Relaxed structures from a DFT study of Pt on Ge's site at the perfect screw dislocation in Ge (Fd-3m)

They can include metastable forms and reference structures, such as a clean host or a free molecule. Learned potentials proposed many of the starting structures, and made any amorphous part.

The defect in the perfect supercell (Ge575Pt, charge -2), relaxed in r2SCAN:
576
Lattice="20.8635 -19.6703 0 20.8635 19.6703 0 0 0 16.0607" pbc="T T T"
Ge 20.862 -19.667 0.007
Ge 20.865 -17.21 0.003
Ge 23.182 -16.387 -0.001
Ge 16.229 -13.933 0.004
Ge 18.546 -13.114 0
Ge 11.591 -10.656 0.004
Ge 13.909 -9.836 0.001
Ge 13.908 -7.377 -0.001
Ge 9.273 -6.554 0.002
Ge 9.272 -4.095 0.001
Ge 30.138 -4.091 0.01
Ge 37.098 -4.106 0.013
Ge 4.634 -3.274 0.005
Ge 4.637 -0.815 0.002
Ge 25.502 -0.822 -0.001
Ge 32.431 -0.754 0.049
Ge 39.41 -0.819 0.01
Ge 6.955 0.009 -0.001
Ge 27.82 0 0.002
Ge 34.767 0.005 0.014
Ge 27.818 2.458 0.005
Ge 34.773 2.46 0.013
Ge 23.182 3.279 0.001
Ge 30.135 3.282 0.011
Ge 37.09 3.28 0.007
Ge 23.181 5.738 0.002
Ge 30.134 5.739 0.007
Ge 18.546 6.56 -0.001
Ge 25.5 6.558 0.004
Ge 32.454 6.556 0.007
Ge 18.545 9.019 0
Ge 25.5 9.017 0.005
Ge 20.864 9.836 0.005
Ge 27.818 9.838 0.005
Ge 20.869 12.296 0.01
Ge 27.819 12.297 0.005
Ge 23.185 13.114 0.008
Ge 23.18 15.574 0.008
Ge 18.543 16.395 0.016
Ge 32.422 -3.185 0.067
Ge 16.326 13.109 0.069
Ge 31.337 -7.344 1.93
Ge 33.677 -6.554 1.927
Ge 19.703 -16.392 2.011
Ge 19.707 -13.934 2.008
Ge 26.669 -13.922 1.997
Ge 15.068 -13.114 2.012
Ge 22.025 -13.112 2.003
Ge 15.069 -10.656 2.009
Ge 22.029 -10.653 2.001
Ge 28.997 -10.634 1.982
Ge 10.432 -9.834 2.011
Ge 17.386 -9.836 2.005
Ge 24.347 -9.831 1.994
Ge 31.317 -9.805 1.966
Ge 10.431 -7.375 2.009
Ge 17.385 -7.378 2.004
Ge 24.346 -7.373 1.996
Ge 12.748 -6.556 2.006
Ge 19.703 -6.561 2
Ge 26.667 -6.556 1.983
Ge 5.795 -4.094 2.013
Ge 12.748 -4.096 2.006
Ge 19.705 -4.103 2.001
Ge 26.656 -4.097 2.007
Ge 33.602 -4.094 2.024
Ge 8.113 -3.273 2.009
Ge 15.066 -3.277 2.003
Ge 22.023 -3.281 2.002
Ge 28.971 -3.276 2.007
Ge 35.928 -3.285 2.018
Ge 1.161 -0.817 2.014
Ge 8.115 -0.813 2.006
Ge 15.067 -0.818 2.001
Ge 22.024 -0.822 2.003
Ge 28.974 -0.816 2.016
Ge 35.927 -0.826 2.019
Ge 3.478 0.006 2.011
Ge 10.432 0.01 2.003
Ge 17.387 -0.002 2.002
Ge 24.342 -0.001 2.006
Ge 31.279 0.041 2.048
Ge 38.245 -0.003 2.017
Ge 3.481 2.465 2.006
Ge 10.435 2.47 1.998
Ge 17.387 2.456 2.001
Ge 24.342 2.457 2.008
Ge 31.283 2.487 2.038
Ge 38.249 2.455 2.015
Ge 5.799 3.289 2.002
Ge 12.751 3.299 1.994
Ge 19.705 3.278 2.005
Ge 26.66 3.279 2.012
Ge 33.611 3.28 2.02
Ge 19.705 5.737 2.006
Ge 26.659 5.738 2.012
Ge 33.613 5.737 2.016
Ge 12.753 5.762 1.982
Ge 8.124 6.576 1.991
Ge 15.075 6.575 1.995
Ge 22.023 6.558 2.01
Ge 28.977 6.56 2.016
Ge 15.067 9.038 1.971
Ge 22.025 9.017 2.012
Ge 28.977 9.018 2.013
Ge 17.395 9.836 2.015
Ge 24.343 9.838 2.013
Ge 24.345 12.297 2.016
Ge 19.752 13.113 2.044
Ge 26.661 13.117 2.013
Ge 19.708 15.572 2.022
Ge 22.023 16.395 2.019
Ge 17.455 12.292 2.059
Ge 20.864 -17.212 4.019
Ge 23.182 -16.389 4.015
Ge 16.227 -13.937 4.019
Ge 23.187 -13.93 4.011
Ge 18.544 -13.115 4.016
Ge 25.505 -13.107 4.006
Ge 11.59 -10.654 4.02
Ge 18.546 -10.657 4.013
Ge 25.51 -10.648 4.002
Ge 13.908 -9.835 4.017
Ge 20.864 -9.836 4.008
Ge 27.831 -9.826 3.993
Ge 13.905 -7.377 4.013
Ge 20.862 -7.378 4.008
Ge 27.837 -7.367 3.987
Ge 9.274 -6.554 4.018
Ge 16.221 -6.558 4.009
Ge 23.181 -6.559 4.003
Ge 30.166 -6.555 3.958
Ge 9.272 -4.095 4.017
Ge 16.225 -4.099 4.01
Ge 23.18 -4.1 4.011
Ge 30.14 -4.096 4.011
Ge 37.085 -4.102 4.03
Ge 4.636 -3.273 4.022
Ge 11.589 -3.274 4.013
Ge 18.545 -3.285 4.007
Ge 25.497 -3.279 4.013
Ge 32.461 -3.282 4.041
Ge 4.638 -0.815 4.018
Ge 11.591 -0.814 4.01
Ge 18.547 -0.829 4.006
Ge 25.497 -0.82 4.016
Ge 32.45 -0.821 4.034
Ge 39.405 -0.824 4.025
Ge 6.955 0.007 4.014
Ge 13.908 0.007 4.007
Ge 20.863 -0.002 4.01
Ge 27.815 0.001 4.021
Ge 34.771 -0.005 4.029
Ge 6.958 2.467 4.01
Ge 13.909 2.468 4.002
Ge 20.865 2.456 4.011
Ge 27.816 2.461 4.023
Ge 34.77 2.453 4.027
Ge 9.276 3.291 4.007
Ge 16.23 3.279 4.007
Ge 23.183 3.278 4.014
Ge 30.128 3.297 4.04
Ge 37.088 3.275 4.023
Ge 16.229 5.739 4.001
Ge 23.184 5.737 4.016
Ge 9.28 5.75 4
Ge 30.13 5.75 4.032
Ge 11.598 6.575 3.996
Ge 18.549 6.554 4.016
Ge 25.501 6.56 4.019
Ge 32.453 6.558 4.024
Ge 11.598 9.035 3.984
Ge 18.551 9.012 4.018
Ge 25.503 9.018 4.02
Ge 13.921 9.849 3.99
Ge 20.87 9.836 4.023
Ge 27.82 9.839 4.021
Ge 13.906 12.31 3.991
Ge 20.897 12.295 4.044
Ge 27.821 12.298 4.021
Ge 16.234 13.107 4.031
Ge 23.206 13.115 4.036
Ge 23.184 15.574 4.026
Ge 18.541 16.387 4.03
Ge 20.86 19.669 4.022
Ge 19.701 -16.396 6.027
Ge 19.704 -13.937 6.023
Ge 26.664 -13.928 6.015
Ge 15.066 -13.118 6.027
Ge 22.023 -13.114 6.019
Ge 15.067 -10.659 6.024
Ge 22.025 -10.655 6.015
Ge 28.985 -10.645 6.005
Ge 10.432 -9.833 6.028
Ge 17.384 -9.838 6.02
Ge 24.344 -9.834 6.01
Ge 10.433 -7.375 6.026
Ge 17.377 -7.379 6.016
Ge 24.345 -7.374 6.007
Ge 31.301 -7.367 5.988
Ge 12.749 -6.556 6.022
Ge 19.692 -6.56 6.01
Ge 26.668 -6.558 5.999
Ge 33.626 -6.566 6.023
Ge 5.795 -4.094 6.03
Ge 12.748 -4.097 6.021
Ge 19.701 -4.102 6.016
Ge 26.661 -4.099 6.018
Ge 8.113 -3.274 6.025
Ge 15.066 -3.277 6.017
Ge 22.017 -3.279 6.016
Ge 28.982 -3.283 6.023
Ge 35.928 -3.291 6.045
Ge 1.156 -0.821 6.03
Ge 8.114 -0.815 6.022
Ge 15.067 -0.819 6.014
Ge 22.02 -0.821 6.018
Ge 28.977 -0.823 6.026
Ge 35.925 -0.831 6.04
Ge 3.474 0.001 6.026
Ge 10.432 0.007 6.019
Ge 17.39 -0.011 6.011
Ge 24.337 0.001 6.022
Ge 31.298 -0.009 6.046
Ge 38.243 -0.009 6.035
Ge 17.392 2.442 6.006
Ge 3.478 2.46 6.023
Ge 10.433 2.466 6.015
Ge 24.339 2.46 6.024
Ge 31.293 2.453 6.038
Ge 38.246 2.451 6.031
Ge 5.796 3.284 6.019
Ge 12.752 3.286 6.012
Ge 19.707 3.273 6.018
Ge 26.656 3.282 6.028
Ge 33.611 3.272 6.035
Ge 12.752 5.745 6.006
Ge 19.709 5.731 6.02
Ge 26.658 5.741 6.028
Ge 33.611 5.732 6.03
Ge 8.119 6.565 6.011
Ge 15.073 6.559 6.009
Ge 22.026 6.555 6.024
Ge 28.973 6.568 6.036
Ge 15.067 9.02 6.002
Ge 22.03 9.014 6.027
Ge 28.976 9.024 6.032
Ge 10.442 9.843 6
Ge 17.389 9.834 6.023
Ge 24.346 9.837 6.029
Ge 17.383 12.294 6.043
Ge 24.358 12.296 6.039
Ge 19.705 13.109 6.037
Ge 26.67 13.118 6.034
Ge 19.698 15.569 6.04
Ge 22.017 16.39 6.034
Ge 33.606 -4.107 6.057
Ge 20.86 -17.217 8.035
Ge 23.178 -16.394 8.03
Ge 16.224 -13.942 8.035
Ge 23.182 -13.935 8.027
Ge 18.542 -13.119 8.031
Ge 25.5 -13.112 8.023
Ge 11.591 -10.656 8.035
Ge 18.544 -10.66 8.027
Ge 25.502 -10.653 8.019
Ge 13.909 -9.836 8.032
Ge 20.86 -9.838 8.022
Ge 27.821 -9.833 8.016
Ge 13.907 -7.377 8.03
Ge 20.849 -7.38 8.014
Ge 27.817 -7.373 8.012
Ge 9.277 -6.554 8.036
Ge 16.224 -6.557 8.027
Ge 23.161 -6.558 8.005
Ge 30.141 -6.564 8.004
Ge 9.272 -4.096 8.032
Ge 16.225 -4.098 8.026
Ge 23.178 -4.1 8.021
Ge 30.135 -4.104 8.034
Ge 4.63 -3.277 8.037
Ge 11.59 -3.276 8.029
Ge 18.543 -3.281 8.025
Ge 25.497 -3.279 8.024
Ge 4.633 -0.819 8.034
Ge 11.59 -0.818 8.026
Ge 18.545 -0.824 8.024
Ge 25.498 -0.82 8.027
Ge 39.4 -0.831 8.045
Ge 6.952 0.003 8.03
Ge 13.908 0.001 8.023
Ge 20.863 -0.003 8.027
Ge 27.816 0.002 8.031
Ge 34.768 2.445 8.043
Ge 6.955 2.462 8.027
Ge 13.91 2.458 8.019
Ge 20.863 2.455 8.028
Ge 27.817 2.46 8.033
Ge 9.273 3.284 8.023
Ge 16.236 3.257 8.009
Ge 23.181 3.278 8.031
Ge 30.136 3.278 8.043
Ge 37.085 3.269 8.04
Ge 9.275 5.743 8.02
Ge 16.239 5.707 8.002
Ge 23.182 5.736 8.033
Ge 30.134 5.737 8.038
Ge 11.594 6.564 8.016
Ge 18.549 6.552 8.024
Ge 25.5 6.559 8.036
Ge 32.453 6.555 8.038
Ge 11.593 9.023 8.016
Ge 18.552 9.012 8.028
Ge 25.502 9.017 8.037
Ge 13.917 9.831 8.014
Ge 20.868 9.834 8.031
Ge 27.818 9.842 8.039
Ge 20.863 12.293 8.045
Ge 27.825 12.3 8.041
Ge 23.182 13.113 8.039
Ge 23.174 15.571 8.043
Ge 18.531 16.379 8.05
Ge 20.854 19.664 8.039
Ge 37.075 -4.112 8.062
Ge 32.462 -3.307 8.086
Ge 32.45 -0.842 8.058
Ge 34.768 -0.016 8.052
Ge 13.893 12.291 8.054
Ge 16.219 13.097 8.055
Ge 19.696 -16.401 10.043
Ge 19.701 -13.941 10.038
Ge 26.66 -13.932 10.031
Ge 15.066 -13.119 10.043
Ge 22.018 -13.118 10.034
Ge 15.068 -10.659 10.039
Ge 22.02 -10.659 10.03
Ge 28.981 -10.649 10.025
Ge 10.432 -9.834 10.043
Ge 17.385 -9.838 10.035
Ge 24.336 -9.836 10.025
Ge 10.435 -7.375 10.042
Ge 17.384 -7.378 10.033
Ge 24.308 -7.377 10.008
Ge 31.287 -7.369 10.021
Ge 12.751 -6.556 10.039
Ge 19.702 -6.56 10.029
Ge 26.614 -6.557 9.998
Ge 5.793 -4.095 10.044
Ge 12.749 -4.097 10.037
Ge 19.703 -4.101 10.032
Ge 26.653 -4.099 10.029
Ge 8.111 -3.276 10.04
Ge 15.067 -3.277 10.034
Ge 22.021 -3.281 10.031
Ge 28.972 -3.275 10.038
Ge 1.15 -0.826 10.047
Ge 8.112 -0.818 10.037
Ge 15.067 -0.818 10.032
Ge 22.023 -0.822 10.034
Ge 28.973 -0.819 10.037
Ge 3.469 -0.002 10.042
Ge 10.43 0.002 10.034
Ge 17.387 -0.003 10.033
Ge 24.341 -0.001 10.037
Ge 38.243 2.444 10.048
Ge 3.474 2.456 10.038
Ge 10.431 2.46 10.031
Ge 17.387 2.454 10.03
Ge 24.341 2.457 10.038
Ge 5.792 3.28 10.034
Ge 12.749 3.279 10.027
Ge 19.704 3.277 10.034
Ge 26.659 3.279 10.042
Ge 12.752 5.735 10.024
Ge 19.704 5.736 10.036
Ge 26.659 5.737 10.043
Ge 33.612 5.73 10.046
Ge 15.085 6.513 10.002
Ge 8.114 6.562 10.028
Ge 22.022 6.557 10.039
Ge 28.976 6.56 10.044
Ge 15.093 8.952 9.986
Ge 22.023 9.016 10.042
Ge 28.977 9.018 10.043
Ge 10.436 9.84 10.027
Ge 17.389 9.827 10.03
Ge 24.34 9.837 10.043
Ge 24.343 12.296 10.045
Ge 26.66 13.117 10.044
Ge 33.631 -6.617 10.117
Ge 33.597 -4.149 10.114
Ge 35.911 -3.31 10.079
Ge 35.919 -0.847 10.063
Ge 31.296 -0.01 10.063
Ge 38.235 -0.017 10.054
Ge 31.292 2.451 10.05
Ge 33.611 3.27 10.051
Ge 17.366 12.288 10.074
Ge 19.691 13.102 10.051
Ge 19.683 15.561 10.063
Ge 22.005 16.385 10.051
Ge 20.856 -17.223 12.05
Ge 23.174 -16.398 12.046
Ge 16.225 -13.941 12.05
Ge 23.179 -13.939 12.041
Ge 18.543 -13.118 12.046
Ge 25.495 -13.116 12.038
Ge 11.591 -10.656 12.05
Ge 18.545 -10.659 12.043
Ge 25.498 -10.658 12.032
Ge 13.909 -9.836 12.047
Ge 20.863 -9.837 12.039
Ge 27.811 -9.833 12.031
Ge 13.91 -7.377 12.046
Ge 20.861 -7.378 12.038
Ge 27.747 -7.378 11.996
Ge 9.273 -6.555 12.049
Ge 16.227 -6.557 12.042
Ge 23.177 -6.559 12.033
Ge 30.036 -6.558 11.976
Ge 9.272 -4.096 12.047
Ge 16.227 -4.098 12.041
Ge 23.181 -4.1 12.039
Ge 30.129 -4.104 12.035
Ge 11.589 -3.275 12.044
Ge 18.546 -3.281 12.04
Ge 25.499 -3.281 12.041
Ge 4.633 -0.819 12.049
Ge 11.59 -0.816 12.042
Ge 18.546 -0.823 12.04
Ge 25.501 -0.822 12.044
Ge 6.95 0.002 12.045
Ge 13.909 0.004 12.04
Ge 20.864 -0.001 12.042
Ge 27.82 -0.001 12.049
Ge 6.953 2.46 12.042
Ge 13.909 2.463 12.038
Ge 20.863 2.457 12.043
Ge 27.817 2.457 12.049
Ge 9.27 3.281 12.038
Ge 16.23 3.277 12.039
Ge 23.182 3.278 12.046
Ge 9.273 5.737 12.036
Ge 16.228 5.733 12.036
Ge 23.181 5.737 12.047
Ge 11.587 6.559 12.03
Ge 18.546 6.557 12.042
Ge 25.499 6.558 12.05
Ge 11.602 9.012 12.033
Ge 18.542 9.016 12.047
Ge 13.946 9.745 11.976
Ge 20.861 9.835 12.048
Ge 37.035 -4.149 12.101
Ge 4.631 -3.277 12.051
Ge 32.464 -3.326 12.147
Ge 32.446 -0.856 12.07
Ge 39.39 -0.844 12.063
Ge 34.761 -0.02 12.072
Ge 34.767 2.441 12.06
Ge 30.134 3.282 12.054
Ge 37.084 3.269 12.055
Ge 30.134 5.739 12.051
Ge 32.454 6.556 12.052
Ge 25.5 9.017 12.05
Ge 27.818 9.838 12.051
Ge 20.867 12.294 12.053
Ge 27.819 12.297 12.051
Ge 16.145 13.052 12.08
Ge 23.183 13.113 12.051
Ge 23.177 15.571 12.054
Ge 18.498 16.362 12.072
Ge 20.846 19.656 12.055
Ge 13.832 12.148 12.17
Ge 31.351 -7.248 13.879
Ge 26.666 -13.926 14.044
Ge 22.022 -13.114 14.049
Ge 22.025 -10.655 14.046
Ge 29.008 -10.628 14.03
Ge 24.342 -9.833 14.041
Ge 31.313 -9.733 14.004
Ge 17.386 -7.378 14.05
Ge 24.337 -7.374 14.044
Ge 19.703 -6.559 14.047
Ge 26.652 -6.559 14.038
Ge 19.705 -4.101 14.048
Ge 26.662 -4.099 14.047
Ge 15.067 -3.277 14.049
Ge 22.023 -3.281 14.048
Ge 15.068 -0.818 14.048
Ge 22.024 -0.822 14.049
Ge 10.431 0.006 14.05
Ge 17.388 -0.002 14.048
Ge 10.434 2.465 14.046
Ge 17.387 2.456 14.047
Ge 5.795 3.284 14.049
Ge 12.751 3.289 14.045
Ge 12.754 5.748 14.039
Ge 8.118 6.578 14.038
Ge 15.076 6.559 14.048
Ge 15.063 9.011 14.039
Ge 19.699 -16.396 14.057
Ge 19.705 -13.937 14.053
Ge 15.067 -13.116 14.057
Ge 15.069 -10.657 14.054
Ge 10.432 -9.834 14.057
Ge 17.386 -9.837 14.051
Ge 10.432 -7.375 14.056
Ge 12.75 -6.556 14.053
Pt 33.614 -6.561 14.051
Ge 5.793 -4.095 14.058
Ge 12.749 -4.097 14.052
Ge 8.111 -3.274 14.055
Ge 28.982 -3.283 14.052
Ge 35.84 -3.331 14.102
Ge 35.916 -0.859 14.076
Ge 1.155 -0.823 14.06
Ge 8.113 -0.815 14.052
Ge 28.978 -0.824 14.057
Ge 3.472 0.001 14.056
Ge 24.342 -0.002 14.052
Ge 31.294 0.006 14.067
Ge 38.231 -0.013 14.068
Ge 38.245 2.448 14.062
Ge 3.477 2.459 14.053
Ge 24.341 2.457 14.054
Ge 31.29 2.461 14.061
Ge 19.705 3.279 14.05
Ge 26.659 3.279 14.057
Ge 33.611 3.275 14.064
Ge 19.703 5.738 14.052
Ge 26.658 5.738 14.057
Ge 33.612 5.733 14.06
Ge 22.022 6.558 14.055
Ge 28.976 6.56 14.06
Ge 22.022 9.017 14.056
Ge 28.976 9.018 14.059
Ge 17.383 9.838 14.054
Ge 24.34 9.837 14.058
Ge 17.39 12.299 14.068
Ge 24.343 12.296 14.059
Ge 19.706 13.106 14.059
Ge 26.659 13.116 14.058
Ge 19.696 15.566 14.067
Ge 22.014 16.389 14.062
Ge 33.512 -4.198 14.227
Ge 14.022 12.419 15.933
Ge 25.513 -10.645 16.046
Ge 27.83 -9.818 16.034
Ge 27.847 -7.358 16.036
Ge 30.182 -6.551 15.958
Ge 9.289 5.763 16.043
Ge 11.603 6.613 16.034
Ge 11.62 9.085 16.005
Ge 13.938 9.936 16.025
Ge 23.187 -13.929 16.056
Ge 25.505 -13.105 16.051
Ge 18.548 -10.655 16.058
Ge 20.866 -9.836 16.054
Ge 20.863 -7.378 16.055
Ge 16.226 -6.557 16.057
Ge 23.179 -6.558 16.052
Ge 16.226 -4.098 16.057
Ge 23.183 -4.099 16.055
Ge 11.589 -3.275 16.059
Ge 18.545 -3.281 16.055
Ge 25.501 -3.281 16.056
Ge 11.591 -0.816 16.057
Ge 18.546 -0.823 16.055
Ge 13.909 0.005 16.055
Ge 20.864 -0.001 16.057
Ge 6.961 2.47 16.056
Ge 13.909 2.464 16.052
Ge 20.864 2.457 16.058
Ge 9.279 3.3 16.052
Ge 16.23 3.278 16.055
Ge 16.229 5.734 16.054
